Relaxed surfaces of ZrW7 (P4/mmm)

Miller indices refer to the conventional cell with roughly a = 4.5 Å, c = 6.4 Å. A slab's termination, or an adsorbate's site, needn't be the most stable one. Unless it was free, the lattice is the bulk crystal's, which may come from another functional.

A (100) slab (21 W and 3 Zr atoms), relaxed in r2SCAN+rVV10 with the first 8 atoms held:
24
Lattice="4.5168 0 0 0 6.3936 0 0 0 26.2921" pbc="T T F"
W 2.258 0 12.017
W 0 1.637 12.017
W 2.258 3.197 12.017
W 0 4.757 12.017
Zr 0 0 14.275
W 2.258 1.637 14.275
W 0 3.197 14.275
W 2.258 4.757 14.275
W 0 1.645 7.526
W 0 4.749 7.526
W 2.258 0 7.584
W 2.258 3.197 7.592
W 2.258 1.633 9.747
W 0 3.197 9.746
W 2.258 4.761 9.747
Zr 0 0 9.756
W 2.258 3.197 16.509
W 2.258 0 16.577
W 0 1.61 16.554
W 0 4.783 16.554
W 0 3.197 18.642
W 2.258 1.699 18.674
W 2.258 4.694 18.674
Zr 0 0 19.035

A (001) slab (14 W and 2 Zr atoms), relaxed in r2SCAN+rVV10 with the first 8 atoms held:
16
Lattice="4.5168 0 0 0 4.5168 0 0 0 26.1505" pbc="T T F"
W 2.258 0 10.62
W 0 2.258 10.62
Zr 0 0 12.257
W 2.258 2.258 12.257
W 2.258 0 13.894
W 0 2.258 13.894
W 0 0 15.454
W 2.258 2.258 15.454
W 2.258 0 7.639
W 0 2.258 7.639
W 0 0 9.036
W 2.258 2.258 9.022
W 2.258 0 17.049
W 0 2.258 17.049
W 2.258 2.258 18.389
Zr 0 0 18.854

A (112) slab (35 W and 5 Zr atoms), relaxed in r2SCAN+rVV10:
40
Lattice="6.3878 0 0 0 9.0378 0 0 0 24.092" pbc="T T F"
Zr 0 4.53 7.292
W 1.596 2.188 7.574
W 4.792 2.188 7.574
W 3.194 4.531 7.643
W 1.651 6.837 7.622
W 4.737 6.837 7.622
W 0 9.018 7.622
W 3.194 9.034 7.655
W 0 2.293 9.755
Zr 3.194 2.267 9.81
W 1.584 4.546 9.777
W 4.804 4.546 9.777
W 0 6.752 9.77
W 3.194 6.776 9.802
W 1.594 9.015 9.78
W 4.794 9.015 9.78
Zr 0 0.008 12.046
W 3.194 0.008 12.046
W 0 4.527 12.046
W 3.194 4.527 12.046
W 1.593 6.746 12.018
W 4.795 6.746 12.018
W 1.593 2.308 12.074
W 4.795 2.308 12.074
W 1.594 0.039 14.312
W 4.794 0.039 14.312
W 0 2.303 14.322
W 3.194 2.279 14.29
W 1.584 4.508 14.315
W 4.804 4.508 14.315
W 0 6.761 14.337
Zr 3.194 6.787 14.282
W 3.194 0.021 16.437
W 3.194 4.523 16.449
W 0 0.036 16.47
W 1.651 2.218 16.47
W 4.737 2.218 16.47
W 1.596 6.867 16.518
W 4.792 6.867 16.518
Zr 0 4.524 16.8

A (113) slab (84 W and 12 Zr atoms), relaxed in r2SCAN+rVV10:
96
Lattice="6.3878 0 0 0 23.0379 0 0 0 25.6366" pbc="T T F"
Zr 0 22.948 7.487
W 3.194 0.281 7.753
W 1.583 2.254 8.055
W 4.804 2.254 8.055
W 1.549 13.795 8.182
W 4.839 13.795 8.182
W 0 4.42 8.506
W 3.194 4.38 8.543
W 0 15.876 8.512
W 3.194 15.862 8.469
W 1.581 18.035 8.842
W 4.807 18.035 8.842
W 1.605 6.589 8.864
W 4.783 6.589 8.864
Zr 0 8.916 8.987
Zr 3.194 20.365 8.956
W 0 20.312 9.343
W 3.194 8.816 9.37
W 1.587 22.609 9.737
W 4.801 22.609 9.737
W 1.692 11.089 9.752
W 4.695 11.089 9.752
W 0 1.749 10.176
W 3.194 1.789 10.231
W 0 13.24 10.171
W 3.194 13.269 10.183
W 1.595 3.976 10.601
W 4.793 3.976 10.601
W 1.596 15.486 10.613
W 4.791 15.486 10.613
W 0 6.274 11.021
W 3.194 17.757 11.018
Zr 3.194 6.225 11.076
Zr 0 17.733 11.077
W 1.586 8.462 11.488
W 4.802 8.462 11.488
W 1.609 19.971 11.47
W 4.779 19.971 11.47
W 0 10.607 11.871
W 3.194 10.622 11.922
W 3.194 22.132 11.905
W 0 22.147 11.954
W 1.591 1.301 12.354
W 4.796 1.301 12.354
W 1.599 12.807 12.352
W 4.788 12.807 12.352
Zr 0 3.558 12.813
W 3.194 3.563 12.828
W 0 15.054 12.809
Zr 3.194 15.058 12.823
W 1.595 5.81 13.285
W 4.793 5.81 13.285
W 1.602 17.315 13.282
W 4.785 17.315 13.282
W 0 7.995 13.714
W 0 19.523 13.731
W 3.194 19.508 13.683
W 3.194 8.009 13.766
W 1.608 10.154 14.148
W 4.78 10.154 14.148
W 1.585 21.683 14.166
W 4.803 21.683 14.166
W 0 0.86 14.619
Zr 3.194 0.884 14.559
W 3.194 12.342 14.615
Zr 0 12.391 14.56
W 1.597 3.13 15.023
W 4.79 3.13 15.023
W 1.599 14.641 15.036
W 4.789 14.641 15.036
W 0 16.827 15.406
W 0 5.348 15.453
W 3.194 5.376 15.465
W 3.194 16.868 15.461
W 1.501 7.527 15.884
W 4.886 7.527 15.884
W 1.607 19.045 15.9
W 4.78 19.045 15.9
W 0 9.8 16.267
W 3.194 21.343 16.293
Zr 3.194 9.701 16.649
Zr 0 21.289 16.681
W 1.613 0.582 16.794
W 4.775 0.582 16.794
W 1.589 12.028 16.773
W 4.799 12.028 16.773
W 3.194 2.74 17.124
W 0 14.236 17.093
W 3.194 14.196 17.131
W 0 2.754 17.168
W 1.645 4.822 17.455
W 4.743 4.822 17.455
W 1.61 16.362 17.581
W 4.777 16.362 17.581
W 0 18.336 17.884
Zr 3.194 18.707 18.15

A (111) slab (56 W and 8 Zr atoms), relaxed in r2SCAN+rVV10:
64
Lattice="6.3878 0 0 0 14.2939 0 0 0 26.4289" pbc="T T F"
W 0 2.708 7.742
W 3.194 2.755 7.777
W 1.556 0.794 8.297
W 4.832 0.794 8.297
W 1.798 8.081 8.462
W 4.59 8.081 8.462
Zr 0 5.821 8.645
Zr 3.194 12.776 8.63
W 3.194 5.852 9.029
W 0 12.922 8.998
W 1.591 3.585 9.614
W 4.797 3.585 9.614
W 1.544 10.645 9.601
W 4.844 10.645 9.601
W 0 1.416 10.417
W 3.194 1.377 10.398
W 0 8.569 10.403
W 3.194 8.612 10.48
W 1.617 13.584 11.035
W 4.771 13.584 11.035
W 1.583 6.462 11.072
W 4.805 6.462 11.072
W 3.194 11.451 11.731
W 0 4.303 11.763
Zr 3.194 4.286 11.802
Zr 0 11.439 11.77
W 1.6 2.109 12.487
W 4.787 2.109 12.487
W 1.578 9.267 12.545
W 4.809 9.267 12.545
W 0 0.005 13.205
W 3.194 0.003 13.212
W 0 7.154 13.217
W 3.194 7.153 13.223
W 1.594 5.048 13.942
W 4.794 5.048 13.942
W 1.615 12.184 13.884
W 4.772 12.184 13.884
Zr 0 2.871 14.627
W 3.194 2.854 14.666
W 0 10 14.698
Zr 3.194 10.013 14.659
W 1.611 0.695 15.357
W 4.777 0.695 15.357
W 1.577 7.867 15.394
W 4.811 7.867 15.394
W 0 12.839 15.948
W 3.194 5.741 16.012
W 0 5.781 16.031
W 3.194 12.882 16.026
W 1.603 3.572 16.815
W 4.785 3.572 16.815
W 1.65 10.806 16.828
W 4.738 10.806 16.828
W 0 1.306 17.4
W 3.194 8.529 17.431
Zr 3.194 1.337 17.784
Zr 0 8.675 17.799
W 1.396 13.371 17.967
W 4.992 13.371 17.967
W 1.638 6.364 18.132
W 4.75 6.364 18.132
W 0 4.403 18.652
W 3.194 4.45 18.687

A (312) slab (56 W and 8 Zr atoms), relaxed in r2SCAN+rVV10:
64
Lattice="9.0378 0 0 0.0083 11.0673 0 0 0 24.1599" pbc="T T F"
Zr 4.49 7.215 7.375
W 4.585 1.787 7.739
W 8.977 1.751 7.73
W 4.524 4.451 7.727
W 9.019 4.624 7.67
W 9.035 7.254 7.705
W 8.87 9.99 7.687
W 4.743 10.109 7.688
Zr 2.271 11.059 8.612
W 6.765 2.744 8.822
W 2.269 2.809 8.784
W 2.269 5.534 8.845
W 6.76 5.535 8.827
W 2.225 8.251 8.829
W 6.804 8.271 8.777
W 6.792 11.053 8.884
W 9.035 0.91 10.121
W 4.528 0.96 10.112
W 4.519 3.712 10.144
Zr 9.032 3.711 10.145
W 0.027 6.504 10.135
W 4.497 6.468 10.106
W 0.014 9.239 10.134
W 4.513 9.221 10.065
W 2.256 1.836 11.38
W 6.781 1.85 11.446
W 2.284 4.647 11.404
W 6.748 4.598 11.425
W 2.264 7.396 11.412
Zr 6.774 7.387 11.432
W 2.238 10.143 11.386
W 6.815 10.165 11.417
W 4.548 2.774 12.735
W 4.515 5.522 12.714
W 4.488 8.274 12.743
W 9.04 11.043 12.748
Zr 4.529 11.052 12.728
W 9.011 2.725 12.755
W 9.039 5.536 12.779
W 0.028 8.296 12.774
W 2.23 0.868 14.025
Zr 2.263 3.661 14.015
W 6.776 3.66 14.016
W 6.767 6.412 14.048
W 2.26 6.462 14.039
W 2.252 9.2 14.026
W 6.798 0.904 14.054
W 6.79 9.218 14.095
W 4.535 1.837 15.333
W 9.026 1.838 15.315
W 4.53 4.628 15.337
W 4.511 7.386 15.276
W 0.041 10.188 15.331
W 9.026 4.563 15.376
W 4.5 10.168 15.383
Zr 9.033 7.38 15.548
W 6.771 2.921 16.433
W 2.319 5.621 16.43
W 6.71 5.585 16.421
W 2.26 0.118 16.455
W 2.276 2.748 16.49
W 6.56 8.331 16.472
W 2.433 8.449 16.473
Zr 6.805 0.157 16.785

A (201) slab (70 W and 10 Zr atoms), relaxed in r2SCAN+rVV10:
80
Lattice="9.0336 0 0 0 13.5615 0 0 0 25.6473" pbc="T T F"
Zr 9.008 0.003 7.529
W 2.263 7.066 7.766
W 6.733 1.489 8.226
W 0.097 8.593 8.203
W 4.414 8.573 8.204
W 2.293 1.563 8.254
W 0.013 2.904 8.722
W 4.507 2.958 8.716
W 6.766 9.889 8.726
W 2.273 9.922 8.759
W 6.791 4.291 9.127
W 2.26 4.469 9.065
W 4.534 11.342 9.146
W 9.013 11.31 9.17
Zr 4.563 5.996 9.398
Zr 8.996 6.018 9.394
W 2.238 12.818 9.646
W 6.787 12.811 9.655
W 4.508 0.715 10.095
W 6.776 7.615 10.095
W 0.001 0.764 10.203
W 2.261 7.581 10.182
W 2.264 2.236 10.707
W 6.77 2.211 10.704
W 0.009 9.05 10.732
W 4.511 9.047 10.723
W 0.005 3.74 11.183
W 4.513 3.71 11.176
W 6.77 10.51 11.245
W 2.267 10.517 11.288
W 2.258 5.271 11.667
W 6.782 5.272 11.653
Zr 4.521 12.048 11.798
Zr 9.03 12.049 11.822
W 0.001 6.808 12.219
W 4.516 6.803 12.216
W 2.27 0.023 12.315
W 6.765 0.02 12.319
W 0 1.516 12.828
W 4.517 1.504 12.82
W 6.775 8.284 12.779
W 2.258 8.297 12.869
W 2.249 2.999 13.328
W 6.787 2.996 13.332
W 4.518 9.773 13.429
W 9.033 9.778 13.431
Zr 0.004 4.533 13.849
Zr 4.513 4.533 13.825
W 2.265 11.309 13.994
W 6.775 11.311 13.981
W 2.253 6.071 14.403
W 6.784 6.065 14.359
W 4.522 12.841 14.464
W 9.03 12.871 14.472
W 2.253 0.808 14.944
W 6.781 0.784 14.94
W 4.525 7.532 14.915
W 9.027 7.534 14.924
W 4.518 2.256 15.445
W 6.777 9 15.466
W 9.025 2.305 15.553
W 2.259 8.966 15.553
W 2.271 3.77 15.993
W 6.755 3.763 16.002
Zr 0.046 10.585 16.249
Zr 4.479 10.564 16.254
W 0.018 5.24 16.502
W 4.496 5.271 16.477
W 2.275 12.29 16.52
W 6.777 12.112 16.582
W 4.529 0.116 16.926
W 9.024 0.062 16.932
W 2.249 6.692 16.922
W 6.79 6.66 16.889
W 2.216 1.53 17.421
W 6.809 1.457 17.394
W 4.614 7.989 17.445
W 8.931 8.008 17.444
W 6.78 9.515 17.881
Zr 4.491 3.017 18.118
